Relaxed structures from a DFT study of V on Ge's site at the I3 (T2) stacking fault on (0001) in Ge (P63/mmc)

They can include metastable forms and reference structures, such as a clean host or a free molecule. Learned potentials proposed many of the starting structures, and made any amorphous part.

A guest at one site (Ge191V, charge +1, net moment 2 μB), relaxed in r2SCAN:
192
Lattice="11.99 -6.9224 0 0 13.8448 0 0 0 26.365" pbc="T T T"
Ge 5.993 -3.461 0.025
Ge 9.992 -3.462 0.025
Ge 3.996 -0.001 0.026
Ge 7.993 -0.001 0.025
Ge 1.997 3.46 0.026
Ge 5.994 3.461 0.026
Ge 9.99 3.461 0.025
Ge -0.001 6.921 0.025
Ge 3.996 6.922 0.025
Ge 7.992 6.921 0.025
Ge 11.989 6.922 0.025
Ge 1.998 10.384 0.025
Ge 5.994 -3.461 2.489
Ge 9.992 -3.461 2.489
Ge -0.001 -0.001 2.49
Ge 3.996 0 2.491
Ge 7.993 0 2.49
Ge 1.998 3.461 2.491
Ge 5.994 3.461 2.491
Ge 9.99 3.461 2.489
Ge 0 6.921 2.489
Ge 3.996 6.922 2.49
Ge 7.992 6.921 2.489
Ge 1.999 10.384 2.489
Ge 9.994 -5.765 3.324
Ge 4.001 -2.305 3.328
Ge 7.998 -2.307 3.323
Ge 2.002 1.156 3.329
Ge 5.999 1.156 3.329
Ge 9.998 1.157 3.324
Ge 0.005 4.617 3.328
Ge 4.001 4.618 3.329
Ge 7.997 4.617 3.329
Ge 2.001 8.08 3.323
Ge 6.001 8.08 3.324
Ge 0.004 11.538 3.324
Ge 9.99 -5.766 5.787
Ge 4 -2.303 5.794
Ge 7.999 -2.31 5.786
Ge 2 1.155 5.794
Ge 6 1.155 5.794
Ge 9.999 1.156 5.787
Ge 0.005 4.616 5.794
Ge 4 4.618 5.794
Ge 7.995 4.616 5.794
Ge 1.999 8.082 5.786
Ge 6.001 8.082 5.787
Ge 0.002 11.535 5.787
Ge 5.994 -3.461 6.629
Ge 9.991 -3.464 6.63
Ge 3.994 0 6.635
Ge 7.999 -0.006 6.617
Ge 1.997 3.46 6.635
Ge 5.992 3.46 6.636
Ge 9.988 3.458 6.63
Ge 0 6.921 6.629
Ge 3.994 6.931 6.616
Ge 7.989 6.921 6.63
Ge 11.979 6.916 6.618
Ge 1.996 10.384 6.63
Ge 5.993 -3.459 9.098
Ge 9.993 -3.464 9.099
Ge 3.994 0.008 9.102
Ge 8.001 -0.007 9.077
Ge 2.004 3.455 9.102
Ge 5.987 3.456 9.103
Ge 9.987 3.459 9.099
Ge 0.001 6.919 9.098
Ge 3.995 6.933 9.077
Ge 7.989 6.919 9.099
Ge 11.978 6.916 9.079
Ge 1.997 10.386 9.099
Ge 9.993 -5.77 9.928
Ge 4.001 -2.299 9.933
Ge 8 -2.306 9.927
Ge 1.98 1.143 9.929
Ge 6.021 1.143 9.926
Ge 9.997 1.153 9.928
Ge 0.009 4.614 9.933
Ge 4 4.643 9.926
Ge 7.992 4.614 9.933
Ge 2.003 8.081 9.927
Ge 5.997 8.081 9.928
Ge 0 11.539 9.928
Ge 3.993 -2.302 12.384
Ge 7.998 -2.32 12.377
Ge 1.984 1.146 12.369
Ge 6.003 1.147 12.364
Ge 10.002 1.149 12.378
Ge 0.003 4.608 12.384
Ge 3.995 4.626 12.364
Ge 7.982 4.608 12.384
Ge 11.977 4.603 12.378
Ge 1.99 8.086 12.377
Ge 5.996 8.087 12.378
Ge 9.974 8.07 12.378
Ge 7.995 -4.613 13.205
Ge 11.982 -4.632 13.194
Ge 6.014 -1.151 13.193
Ge 9.997 -1.155 13.202
V 3.998 2.308 13.198
Ge 8.003 2.29 13.192
Ge 2.011 5.784 13.193
Ge 5.985 5.786 13.192
Ge 9.987 5.766 13.202
Ge 0.002 9.23 13.205
Ge 3.998 9.235 13.202
Ge 1.98 12.692 13.194
Ge 7.992 -4.615 15.676
Ge 9.995 -1.156 15.674
Ge 1.994 -1.144 15.67
Ge 5.999 -1.142 15.669
Ge 0.007 2.299 15.67
Ge 3.991 2.304 15.679
Ge 7.985 2.299 15.669
Ge 2.011 5.766 15.669
Ge 5.983 5.766 15.669
Ge 9.989 5.767 15.674
Ge -0.001 9.229 15.676
Ge 3.997 9.233 15.674
Ge 3.992 -2.303 16.496
Ge 7.986 -2.307 16.502
Ge 2.004 1.157 16.528
Ge 5.976 1.159 16.526
Ge 9.982 1.151 16.502
Ge 0.002 4.609 16.495
Ge 3.992 4.596 16.526
Ge 7.983 4.609 16.495
Ge 11.988 4.614 16.502
Ge 1.995 8.069 16.502
Ge 5.988 8.069 16.502
Ge 9.99 8.075 16.502
Ge 3.999 -2.302 18.946
Ge 0.006 4.614 18.946
Ge 7.992 4.614 18.946
Ge 9.993 -5.77 18.951
Ge 7.999 -2.306 18.951
Ge 1.988 1.147 18.968
Ge 6.01 1.148 18.966
Ge 9.995 1.152 18.951
Ge 3.999 4.63 18.966
Ge 2.002 8.08 18.951
Ge 5.995 8.08 18.951
Ge -0.001 11.539 18.951
Ge 5.993 -3.46 19.781
Ge 9.991 -3.464 19.781
Ge 3.994 0.001 19.785
Ge 7.998 -0.006 19.796
Ge 1.998 3.459 19.786
Ge 5.99 3.458 19.786
Ge 9.986 3.458 19.781
Ge 0 6.92 19.781
Ge 3.994 6.929 19.796
Ge 7.988 6.919 19.781
Ge 11.98 6.916 19.797
Ge 1.995 10.385 19.781
Ge 9.99 -3.464 22.25
Ge 11.989 -0.002 22.25
Ge 9.988 3.459 22.25
Ge 7.989 6.92 22.25
Ge 1.995 10.383 22.25
Ge 5.993 10.383 22.25
Ge 3.994 -0.003 22.252
Ge 7.996 -0.005 22.26
Ge 1.995 3.46 22.252
Ge 5.993 3.46 22.252
Ge 3.994 6.927 22.26
Ge 11.981 6.917 22.26
Ge 9.991 -5.767 23.091
Ge 3.999 -2.306 23.089
Ge 7.997 -2.309 23.091
Ge 1.999 1.154 23.089
Ge 5.999 1.154 23.089
Ge 9.997 1.155 23.091
Ge 0.002 4.616 23.089
Ge 3.999 4.618 23.089
Ge 7.996 4.616 23.089
Ge 1.999 8.08 23.091
Ge 5.999 8.08 23.091
Ge 0.001 11.536 23.091
Ge 9.994 -5.766 25.555
Ge 4.001 -2.305 25.553
Ge 7.998 -2.306 25.555
Ge 2.002 1.156 25.554
Ge 5.999 1.156 25.554
Ge 9.997 1.156 25.555
Ge 0.004 4.617 25.553
Ge 4.001 4.617 25.554
Ge 7.997 4.617 25.553
Ge 2.002 8.079 25.555
Ge 6 8.079 25.555
Ge 0.004 11.538 25.555

A guest at one site (Ge191V, charge +1, net moment 2 μB), relaxed in r2SCAN:
192
Lattice="11.99 -6.9224 0 0 13.8448 0 0 0 26.365" pbc="T T T"
Ge 9.991 -3.462 0.023
Ge 3.996 -0.001 0.025
Ge 7.993 -0.001 0.025
Ge 1.997 3.46 0.025
Ge 5.994 3.46 0.022
Ge 9.99 3.46 0.025
Ge -0.001 6.921 0.025
Ge 3.996 6.922 0.025
Ge 7.992 6.921 0.025
Ge 1.997 10.382 0.022
Ge 5.994 10.383 0.025
Ge -0.001 13.844 0.025
Ge 5.995 -3.463 2.489
Ge 9.99 -3.462 2.487
Ge 0 -0.001 2.49
Ge 3.996 -0.001 2.49
Ge 7.994 -0.001 2.489
Ge 1.998 3.46 2.49
Ge 5.996 3.461 2.486
Ge 9.991 3.46 2.489
Ge 0 6.922 2.489
Ge 3.996 6.922 2.489
Ge 7.992 6.921 2.489
Ge 1.998 10.382 2.487
Ge 9.995 -5.766 3.324
Ge 4.002 -2.307 3.324
Ge 7.998 -2.305 3.328
Ge 2.003 1.156 3.33
Ge 6.002 1.157 3.323
Ge 9.997 1.156 3.328
Ge 0.003 4.618 3.324
Ge 4.004 4.618 3.323
Ge 7.998 4.617 3.328
Ge 2.003 8.078 3.327
Ge 6 8.078 3.328
Ge 0.005 11.537 3.324
Ge 9.993 -5.766 5.787
Ge 4.001 -2.309 5.787
Ge 7.998 -2.307 5.793
Ge 2.003 1.155 5.795
Ge 6.002 1.157 5.786
Ge 9.995 1.155 5.794
Ge 0.001 4.619 5.787
Ge 4.004 4.619 5.786
Ge 7.997 4.616 5.794
Ge 2.002 8.079 5.793
Ge 5.999 8.077 5.794
Ge 0.004 11.536 5.787
Ge 9.991 -3.464 6.632
Ge 4.004 -0.006 6.618
Ge 7.991 -0.002 6.631
Ge 11.988 -0.002 6.631
Ge 1.997 3.469 6.618
Ge 5.993 3.459 6.632
Ge 9.99 3.459 6.631
Ge 3.994 6.921 6.631
Ge 7.991 6.921 6.631
Ge 11.98 6.916 6.619
Ge 1.997 10.383 6.632
Ge 5.993 10.382 6.631
Ge 5.988 -3.459 9.1
Ge 9.994 -3.466 9.102
Ge 0.018 0.01 9.081
Ge 3.981 0.007 9.08
Ge 7.988 0 9.1
Ge 1.997 3.443 9.08
Ge 5.989 3.457 9.102
Ge 9.995 3.463 9.1
Ge -0.001 6.914 9.1
Ge 3.995 6.917 9.1
Ge 7.997 6.924 9.101
Ge 1.996 10.387 9.102
Ge 10.004 -5.774 9.93
Ge 3.999 -2.296 9.931
Ge 7.998 -2.307 9.927
Ge 5.99 1.149 9.93
Ge 2.004 1.157 9.944
Ge 9.995 1.155 9.924
Ge 0.012 4.61 9.931
Ge 3.991 4.613 9.93
Ge 7.995 4.615 9.927
Ge 2.001 8.079 9.927
Ge 5.998 8.078 9.924
Ge 0.003 11.55 9.93
Ge 9.975 -5.755 12.383
Ge 7.984 -2.308 12.377
Ge 11.967 -2.314 12.385
Ge 9.989 1.148 12.372
V 1.996 1.153 12.414
Ge 6.005 1.167 12.383
Ge 4.014 4.616 12.383
Ge 7.996 4.615 12.377
Ge 1.993 8.068 12.377
Ge 5.989 8.075 12.372
Ge 0.004 11.516 12.383
Ge 3.98 11.519 12.384
Ge 11.966 -4.608 13.216
Ge 5.988 -1.149 13.195
Ge 9.984 -1.142 13.201
Ge 4.021 2.321 13.209
Ge 8.011 2.31 13.2
Ge 11.984 2.294 13.199
Ge 1.999 5.76 13.195
Ge 6.007 5.781 13.2
Ge 10 5.773 13.195
Ge 4.003 9.216 13.2
Ge 7.978 9.231 13.199
Ge 1.993 12.668 13.215
Ge 7.993 -4.616 15.672
Ge 11.97 -4.603 15.671
Ge 5.994 -1.154 15.669
Ge 9.992 -1.152 15.672
Ge 4.019 2.32 15.665
Ge 7.995 2.308 15.671
Ge 1.998 5.767 15.67
Ge 5.996 5.77 15.671
Ge 9.994 5.77 15.67
Ge 0 9.23 15.671
Ge 3.998 9.229 15.672
Ge 1.999 12.667 15.671
Ge 7.987 -2.31 16.502
Ge 11.985 -2.308 16.513
Ge 5.993 1.149 16.51
Ge 1.995 1.152 16.479
Ge 9.987 1.151 16.505
Ge 3.992 4.615 16.51
Ge 7.991 4.613 16.503
Ge 11.983 4.61 16.512
Ge 1.993 8.072 16.502
Ge 5.991 8.073 16.505
Ge 9.984 8.072 16.512
Ge 3.994 11.533 16.513
Ge 2.002 1.155 18.932
Ge 4.005 -2.308 18.957
Ge 7.998 -2.308 18.951
Ge 6.001 1.152 18.955
Ge 9.994 1.155 18.953
Ge 0.004 4.621 18.957
Ge 3.999 4.621 18.955
Ge 7.995 4.615 18.951
Ge 11.988 4.615 18.956
Ge 2.001 8.08 18.951
Ge 5.998 8.077 18.953
Ge 9.991 8.074 18.956
Ge 9.992 -3.463 19.783
Ge 0.002 0.001 19.78
Ge 3.992 0.001 19.781
Ge 7.994 -0.004 19.787
Ge 1.997 3.456 19.781
Ge 5.992 3.459 19.782
Ge 9.987 3.458 19.787
Ge -0.001 6.925 19.788
Ge 3.994 6.924 19.787
Ge 7.989 6.919 19.787
Ge 1.997 10.384 19.783
Ge 5.997 10.381 19.788
Ge 3.994 -0.002 22.249
Ge 1.996 3.459 22.249
Ge 11.988 6.921 22.249
Ge 9.989 -3.463 22.251
Ge 7.993 -0.003 22.253
Ge 11.988 0 22.254
Ge 5.992 3.459 22.251
Ge 9.987 3.459 22.254
Ge 3.994 6.923 22.253
Ge 7.989 6.919 22.254
Ge 1.996 10.382 22.251
Ge 5.995 10.381 22.254
Ge 9.994 -5.769 23.087
Ge 4 -2.306 23.087
Ge 7.997 -2.307 23.09
Ge 2.001 1.155 23.087
Ge 5.998 1.154 23.087
Ge 9.994 1.155 23.09
Ge 0.003 4.616 23.087
Ge 3.999 4.616 23.087
Ge 7.995 4.615 23.089
Ge 2.001 8.078 23.09
Ge 5.997 8.077 23.09
Ge 0.002 11.539 23.087
Ge 9.996 -5.768 25.553
Ge 4.001 -2.306 25.552
Ge 7.997 -2.306 25.554
Ge 2.002 1.155 25.553
Ge 5.999 1.155 25.552
Ge 9.996 1.155 25.554
Ge 0.004 4.617 25.552
Ge 4 4.617 25.552
Ge 7.997 4.617 25.553
Ge 2.002 8.078 25.554
Ge 5.999 8.078 25.554
Ge 0.004 11.539 25.552

A guest at one site (Ge191V, charge +1, net moment 2 μB), relaxed in r2SCAN:
192
Lattice="11.99 -6.9224 0 0 13.8448 0 0 0 26.365" pbc="T T T"
Ge 5.995 -3.462 0.025
Ge 9.991 -3.462 0.023
Ge 0 0 0.03
Ge 3.995 0 0.03
Ge 7.994 -0.001 0.025
Ge 1.998 3.46 0.03
Ge 5.994 3.46 0.023
Ge 9.99 3.46 0.025
Ge -0.001 6.923 0.025
Ge 3.996 6.923 0.025
Ge 7.992 6.921 0.025
Ge 1.998 10.383 0.022
Ge 5.996 -3.463 2.489
Ge 9.989 -3.461 2.486
Ge 0.003 0.001 2.496
Ge 3.993 0.001 2.496
Ge 7.995 -0.001 2.489
Ge 1.998 3.457 2.496
Ge 5.997 3.462 2.486
Ge 9.99 3.46 2.49
Ge 0 6.924 2.489
Ge 3.997 6.923 2.489
Ge 7.992 6.921 2.49
Ge 1.998 10.381 2.486
Ge 9.994 -5.764 3.324
Ge 4.001 -2.309 3.322
Ge 7.998 -2.304 3.329
Ge 2.003 1.156 3.349
Ge 6.004 1.159 3.323
Ge 9.997 1.156 3.328
Ge 0.001 4.619 3.322
Ge 4.006 4.62 3.323
Ge 7.999 4.618 3.329
Ge 2.004 8.078 3.329
Ge 6 8.079 3.328
Ge 0.006 11.536 3.324
Ge 9.993 -5.765 5.787
Ge 4.001 -2.308 5.784
Ge 7.999 -2.306 5.795
Ge 2.001 1.155 5.82
Ge 6.002 1.158 5.785
Ge 9.995 1.155 5.793
Ge 0.002 4.618 5.784
Ge 4.004 4.618 5.785
Ge 7.996 4.616 5.795
Ge 2.003 8.08 5.795
Ge 5.999 8.078 5.794
Ge 0.004 11.536 5.787
Ge 9.992 -3.463 6.633
Ge 4.016 -0.014 6.632
Ge 7.992 0 6.63
Ge 11.987 -0.001 6.63
Ge 1.997 3.484 6.632
Ge 5.991 3.459 6.633
Ge 9.989 3.459 6.631
Ge 3.996 6.921 6.63
Ge 7.99 6.921 6.631
Ge 11.965 6.908 6.638
Ge 1.997 10.384 6.633
Ge 5.993 10.381 6.63
Ge 9.998 -3.467 9.105
Ge 4.019 -0.008 9.085
Ge 8.007 -0.003 9.1
Ge 11.983 0.012 9.099
Ge 9.979 3.447 9.099
Ge 2.002 3.484 9.086
Ge 5.986 3.455 9.104
Ge 4.002 6.935 9.1
Ge 7.975 6.918 9.099
Ge 11.965 6.908 9.092
Ge 1.997 10.391 9.105
Ge 6.002 10.371 9.099
Ge 4.019 -2.303 9.915
Ge 8.001 -2.308 9.922
Ge 6.01 1.139 9.916
V 2 1.154 9.886
Ge 9.996 1.153 9.927
Ge 0.015 4.632 9.915
Ge 3.991 4.635 9.916
Ge 7.99 4.613 9.922
Ge 11.971 4.612 9.916
Ge 2.002 8.083 9.922
Ge 5.997 8.08 9.927
Ge 9.98 8.061 9.916
Ge 9.995 -5.766 12.369
Ge 7.988 -2.309 12.372
Ge 11.987 -2.32 12.368
Ge 1.991 1.15 12.355
Ge 5.981 1.157 12.369
Ge 9.987 1.151 12.374
Ge 3.993 4.601 12.369
Ge 7.991 4.613 12.372
Ge 1.995 8.072 12.372
Ge 5.99 8.074 12.374
Ge 0.005 11.538 12.369
Ge 3.984 11.54 12.368
Ge 7.997 -4.617 13.199
Ge 5.992 -1.15 13.198
Ge 9.997 -1.157 13.199
Ge 1.999 -1.138 13.22
Ge 0.014 2.3 13.22
Ge 3.978 2.296 13.218
Ge 7.989 2.305 13.199
Ge 2 5.764 13.198
Ge 5.991 5.766 13.199
Ge 9.997 5.771 13.198
Ge 0.001 9.234 13.199
Ge 3.997 9.236 13.199
Ge 7.994 -4.615 15.672
Ge 11.982 -4.61 15.684
Ge 5.995 -1.153 15.671
Ge 9.992 -1.154 15.671
Ge 4.006 2.312 15.683
Ge 7.994 2.307 15.671
Ge 1.999 5.768 15.671
Ge 5.995 5.769 15.671
Ge 9.993 5.769 15.671
Ge 0.001 9.23 15.672
Ge 3.998 9.23 15.671
Ge 1.998 12.681 15.684
Ge 7.988 -2.31 16.504
Ge 11.985 -2.307 16.511
Ge 5.993 1.15 16.511
Ge 1.993 1.151 16.501
Ge 9.987 1.151 16.504
Ge 3.993 4.615 16.511
Ge 7.989 4.612 16.503
Ge 11.983 4.61 16.512
Ge 1.994 8.072 16.504
Ge 5.991 8.073 16.504
Ge 9.984 8.072 16.511
Ge 3.995 11.532 16.511
Ge 2.002 1.155 18.947
Ge 9.993 -5.769 18.957
Ge 4.002 -2.307 18.956
Ge 7.997 -2.306 18.952
Ge 6 1.154 18.956
Ge 9.995 1.155 18.952
Ge 0.004 4.619 18.956
Ge 4 4.619 18.956
Ge 7.996 4.616 18.951
Ge 2.002 8.079 18.952
Ge 5.998 8.078 18.952
Ge 0.001 11.538 18.957
Ge 5.996 -3.463 19.786
Ge 9.991 -3.463 19.785
Ge 0 -0.001 19.785
Ge 3.994 -0.001 19.784
Ge 7.994 -0.002 19.786
Ge 1.997 3.459 19.784
Ge 5.993 3.46 19.785
Ge 9.988 3.459 19.786
Ge -0.001 6.923 19.786
Ge 3.995 6.923 19.786
Ge 7.99 6.92 19.786
Ge 1.997 10.383 19.785
Ge 9.99 -3.463 22.253
Ge 3.994 -0.001 22.252
Ge 7.992 -0.002 22.253
Ge 11.988 -0.001 22.253
Ge 1.997 3.459 22.252
Ge 5.993 3.46 22.253
Ge 9.989 3.46 22.253
Ge 3.995 6.922 22.253
Ge 7.991 6.92 22.253
Ge 11.989 6.921 22.252
Ge 1.997 10.383 22.253
Ge 5.994 10.382 22.253
Ge 9.994 -5.768 23.089
Ge 4 -2.306 23.089
Ge 7.997 -2.307 23.089
Ge 2.001 1.155 23.09
Ge 5.998 1.154 23.089
Ge 9.994 1.155 23.089
Ge 0.004 4.616 23.089
Ge 3.999 4.616 23.089
Ge 7.996 4.616 23.09
Ge 2.001 8.078 23.089
Ge 5.998 8.077 23.089
Ge 0.002 11.539 23.089
Ge 9.997 -5.768 25.555
Ge 4.002 -2.304 25.555
Ge 7.998 -2.305 25.553
Ge 2.003 1.156 25.556
Ge 5.999 1.155 25.555
Ge 9.996 1.156 25.553
Ge 0.006 4.617 25.555
Ge 4 4.617 25.555
Ge 7.998 4.617 25.554
Ge 2.003 8.078 25.553
Ge 5.999 8.078 25.553
Ge 0.004 11.541 25.555

A guest at one site (Ge191V, charge +1, net moment 2 μB), relaxed in r2SCAN:
192
Lattice="11.99 -6.9224 0 0 13.8448 0 0 0 26.365" pbc="T T T"
Ge 5.994 -3.462 0.028
Ge 9.991 -3.459 0.021
Ge -0.001 -0.001 0.027
Ge 3.998 -0.003 0.02
Ge 7.992 -0.001 0.026
Ge 1.997 3.464 0.02
Ge 5.994 3.461 0.028
Ge 9.988 3.46 0.021
Ge -0.001 6.921 0.028
Ge 3.996 6.922 0.026
Ge 7.99 6.919 0.021
Ge 2 10.382 0.021
Ge 5.992 -3.46 2.494
Ge 9.99 -3.457 2.483
Ge -0.001 0 2.491
Ge 4.001 -0.002 2.483
Ge 7.993 0 2.492
Ge 1.999 3.466 2.482
Ge 5.997 3.462 2.495
Ge 9.988 3.458 2.483
Ge -0.001 6.919 2.495
Ge 3.996 6.922 2.492
Ge 7.989 6.92 2.483
Ge 2.001 10.38 2.483
Ge 9.987 -5.761 3.312
Ge 3.998 -2.303 3.332
Ge 7.998 -2.304 3.33
Ge 2.014 1.163 3.309
Ge 6.001 1.157 3.329
Ge 9.997 1.156 3.329
Ge 0.005 4.614 3.332
Ge 4.002 4.619 3.329
Ge 8.001 4.619 3.333
Ge 2.004 8.078 3.33
Ge 6 8.079 3.329
Ge 0.005 11.529 3.312
Ge 10.011 -5.774 5.77
Ge 3.994 -2.302 5.802
Ge 8.001 -2.307 5.796
Ge 1.992 1.15 5.767
Ge 5.996 1.154 5.796
Ge 9.997 1.161 5.796
Ge 0.004 4.61 5.802
Ge 3.997 4.616 5.796
Ge 8.004 4.621 5.802
Ge 2.002 8.083 5.796
Ge 6.004 8.077 5.796
Ge 0.005 11.557 5.77
Ge 9.987 -3.475 6.633
Ge 0.005 0.003 6.627
Ge 3.988 0.008 6.632
Ge 7.993 0 6.628
Ge 11.989 -0.004 6.627
Ge 2.001 3.449 6.632
Ge 5.996 3.462 6.627
Ge 10.003 3.465 6.634
Ge 3.996 6.923 6.629
Ge 8.002 6.93 6.634
Ge 1.984 10.386 6.633
Ge 5.991 10.384 6.627
Ge 9.971 -3.465 9.106
Ge 4.003 0.017 9.105
Ge 7.99 -0.003 9.096
Ge 11.987 -0.006 9.097
Ge 10.001 3.443 9.107
Ge 2.016 3.458 9.105
Ge 5.998 3.463 9.097
Ge 3.993 6.921 9.096
Ge 7.983 6.94 9.107
V 11.986 6.92 9.104
Ge 1.985 10.368 9.106
Ge 5.989 10.384 9.097
Ge 9.982 -5.762 9.936
Ge 3.993 -2.302 9.914
Ge 7.987 -2.296 9.922
Ge 9.989 1.142 9.921
Ge 2.01 1.16 9.93
Ge 6.01 1.159 9.921
Ge 0.003 4.608 9.914
Ge 4.009 4.625 9.921
Ge 8.003 4.621 9.914
Ge 2.005 8.065 9.922
Ge 5.983 8.08 9.922
Ge 0.001 11.525 9.936
Ge 7.985 -2.311 12.372
Ge 11.984 -2.317 12.365
Ge 9.989 1.148 12.371
Ge 2.015 1.163 12.369
Ge 5.991 1.154 12.371
Ge 3.995 4.612 12.371
Ge 7.993 4.615 12.365
Ge 11.985 4.586 12.374
Ge 1.991 8.07 12.372
Ge 5.989 8.076 12.372
Ge 9.964 8.086 12.374
Ge 3.986 11.537 12.366
Ge 7.984 -4.609 13.224
Ge 5.992 -1.152 13.2
Ge 9.992 -1.157 13.201
Ge 1.991 -1.149 13.197
Ge 0.001 2.299 13.197
Ge 4.007 2.313 13.221
Ge 7.996 2.309 13.2
Ge 1.998 5.765 13.2
Ge 5.998 5.77 13.2
Ge 9.998 5.772 13.196
Ge 0 9.218 13.224
Ge 3.994 9.232 13.201
Ge 7.985 -4.61 15.688
Ge 1.998 -1.153 15.667
Ge 5.994 -1.153 15.672
Ge 9.991 -1.156 15.673
Ge 0.001 2.307 15.667
Ge 4.006 2.312 15.686
Ge 7.996 2.308 15.672
Ge 1.999 5.767 15.672
Ge 5.997 5.77 15.672
Ge 9.992 5.769 15.666
Ge 0.001 9.22 15.688
Ge 3.995 9.23 15.673
Ge 7.987 -2.305 16.512
Ge 11.986 -2.313 16.504
Ge 5.996 1.15 16.511
Ge 9.984 1.147 16.511
Ge 1.996 1.152 16.503
Ge 3.994 4.617 16.511
Ge 7.991 4.613 16.504
Ge 11.986 4.611 16.503
Ge 1.997 8.069 16.512
Ge 5.986 8.072 16.511
Ge 9.986 8.074 16.503
Ge 3.99 11.536 16.504
Ge 9.994 -5.768 18.95
Ge 3.999 -2.306 18.952
Ge 7.996 -2.304 18.957
Ge 2.001 1.155 18.95
Ge 5.999 1.153 18.956
Ge 9.991 1.154 18.956
Ge 0.002 4.616 18.952
Ge 3.999 4.619 18.956
Ge 7.996 4.616 18.952
Ge 2.003 8.076 18.957
Ge 5.995 8.075 18.956
Ge 0.002 11.539 18.95
Ge 9.99 -3.463 19.783
Ge 3.995 -0.001 19.784
Ge 7.992 -0.001 19.791
Ge 11.988 -0.001 19.783
Ge 1.997 3.46 19.784
Ge 5.993 3.46 19.783
Ge 9.991 3.46 19.784
Ge 3.995 6.921 19.791
Ge 7.992 6.922 19.783
Ge 11.988 6.921 19.783
Ge 1.996 10.383 19.783
Ge 5.993 10.382 19.783
Ge 11.988 -0.001 22.25
Ge 5.993 3.46 22.25
Ge 9.989 -3.462 22.251
Ge 3.995 -0.001 22.252
Ge 7.992 -0.001 22.256
Ge 1.997 3.46 22.252
Ge 9.99 3.46 22.251
Ge 3.995 6.921 22.256
Ge 7.992 6.922 22.251
Ge 11.988 6.921 22.251
Ge 1.996 10.382 22.251
Ge 5.994 10.382 22.25
Ge 9.994 -5.767 23.088
Ge 4 -2.307 23.085
Ge 7.995 -2.307 23.089
Ge 2.001 1.155 23.088
Ge 5.998 1.156 23.089
Ge 9.995 1.155 23.089
Ge 0.003 4.618 23.085
Ge 4 4.616 23.089
Ge 7.995 4.616 23.085
Ge 2 8.077 23.089
Ge 5.998 8.078 23.089
Ge 0.003 11.539 23.088
Ge 4.003 -2.306 25.549
Ge 0.004 4.619 25.549
Ge 7.995 4.616 25.549
Ge 9.996 -5.766 25.553
Ge 7.996 -2.305 25.553
Ge 2.002 1.156 25.553
Ge 6 1.157 25.553
Ge 9.996 1.155 25.553
Ge 4.002 4.618 25.553
Ge 2.002 8.077 25.553
Ge 5.998 8.08 25.554
Ge 0.004 11.54 25.553
